Relaxed crystal structures

Cr5BeB4 (P4/m), relaxed in r2SCAN:
{"group": "P4/m", "cell": {"a": 5.425, "c": 2.876}, "sites": [["Cr", "1a", 0, 0, 0], ["Cr", "4k", 0.175, 0.3225, 0.5], ["Be", "1c", 0.5, 0.5, 0], ["B", "4j", 0.1209, 0.6105, 0]]}

CrB (I41/amd), relaxed in r2SCAN:
{"group": "I4_1/amd", "origin": 1, "cell": {"a": 4.093, "c": 9.744}, "sites": [["Cr", "8e", 0, 0, 0.2911], ["B", "8e", 0, 0, 0.0827]]}

CrMnB8 (P2/m), relaxed in r2SCAN:
{"group": "P2/m", "cell": {"a": 5.39, "b": 2.891, "c": 4.651, "beta": 90.09}, "sites": [["Cr", "1a", 0, 0, 0], ["Mn", "1h", 0.5, 0.5, 0.5], ["B", "2m", 0.6306, 0, 0.1655], ["B", "2m", 0.3191, 0, 0.2313], ["B", "2n", 0.8683, 0.5, 0.6636], ["B", "2n", 0.1837, 0.5, 0.7292]]}

Cr2BeB6 (P6/mmm), relaxed in r2SCAN:
{"group": "P6/mmm", "cell": {"a": 5.108, "c": 3.03}, "sites": [["Be", "1a", 0, 0, 0], ["Cr", "2c", "1/3", "2/3", 0], ["B", "6k", 0.3319, 0, 0.5]]}

Cr2BeB6 (P6/mmm), no spin, relaxed in r2SCAN:
{"group": "P6/mmm", "cell": {"a": 5.118, "c": 2.877}, "sites": [["Be", "1a", 0, 0, 0], ["Cr", "2c", "1/3", "2/3", 0], ["B", "6k", 0.3302, 0, 0.5]]}

VCrB2 (Amm2), relaxed in r2SCAN:
{"group": "Amm2", "cell": {"a": 2.926, "b": 2.971, "c": 7.891}, "sites": [["V", "2a", 0, 0, 0.146], ["B", "2a", 0, 0, 0.4342], ["Cr", "2b", 0.5, 0, 0.8522], ["B", "2b", 0.5, 0, 0.5613]]}

MoCrB8 (P2/m), relaxed in r2SCAN:
{"group": "P2/m", "cell": {"a": 5.603, "b": 2.911, "c": 4.856, "beta": 89.97}, "sites": [["Cr", "1a", 0, 0, 0], ["Mo", "1h", 0.5, 0.5, 0.5], ["B", "2m", 0.6424, 0, 0.1649], ["B", "2m", 0.3212, 0, 0.2071], ["B", "2n", 0.8658, 0.5, 0.6766], ["B", "2n", 0.1677, 0.5, 0.7235]]}
